Relaxed structures from a DFT study of gaseous Hf(NMe2)(OEt); name: (dimethylamido)(ethoxo)hafnium

They can include metastable forms and fragments. An ion may have rearranged or come apart. Learned potentials proposed many of the starting structures.

The neutral form of Hf(NMe2)(OEt) (4 C, 11 H, 1 Hf, 1 N and 1 O atoms, singlet), relaxed in ωB97X-D3(BJ):
18
pbc="F F F"
Hf -1.604 -0.019 -0.434
C 1.113 -1.681 -0.505
N -0.298 -1.51 -0.78
C -0.897 -2.662 -1.443
H 1.297 -2.549 0.156
H 1.693 -1.838 -1.435
H 1.513 -0.785 -0.005
H -1.976 -2.49 -1.631
H -0.822 -3.577 -0.827
H -0.429 -2.861 -2.425
C 0.8 2.339 1.302
C -0.658 2.701 1.063
O -1.35 1.666 0.404
H 1.324 3.158 1.82
H 1.315 2.151 0.346
H 0.878 1.432 1.923
H -0.733 3.617 0.451
H -1.166 2.905 2.022

The cation of Hf(NMe2)(OEt) (4 C, 11 H, 1 Hf, 1 N and 1 O atoms, charge +1, doublet), relaxed in ωB97X-D3(BJ):
18
pbc="F F F"
Hf -1.86 -0.075 -0.533
C 0.991 -1.435 -0.401
N -0.428 -1.391 -0.753
C -0.892 -2.615 -1.43
H 1.191 -2.278 0.279
H 1.607 -1.56 -1.307
H 1.283 -0.502 0.098
H -1.974 -2.552 -1.686
H -0.77 -3.497 -0.781
H -0.35 -2.776 -2.376
C 0.906 2.219 1.263
C -0.556 2.512 1.001
O -1.188 1.409 0.323
H 1.363 3.076 1.781
H 1.454 2.061 0.322
H 1.024 1.333 1.907
H -0.687 3.396 0.359
H -1.115 2.674 1.935

The anion of Hf(NMe2)(OEt) (4 C, 11 H, 1 Hf, 1 N and 1 O atoms, charge -1, doublet), relaxed in ωB97X-D3(BJ):
18
pbc="F F F"
Hf -1.475 0.009 -0.396
C 1.119 -1.872 -0.556
N -0.272 -1.641 -0.824
C -0.902 -2.751 -1.498
H 1.288 -2.76 0.095
H 1.712 -2.039 -1.484
H 1.557 -0.999 -0.039
H -1.97 -2.528 -1.684
H -0.865 -3.69 -0.902
H -0.439 -2.969 -2.487
C 0.781 2.524 1.369
C -0.693 2.822 1.098
O -1.334 1.782 0.449
H 1.272 3.368 1.887
H 1.312 2.335 0.422
H 0.878 1.621 1.995
H -0.768 3.751 0.493
H -1.201 3.038 2.062
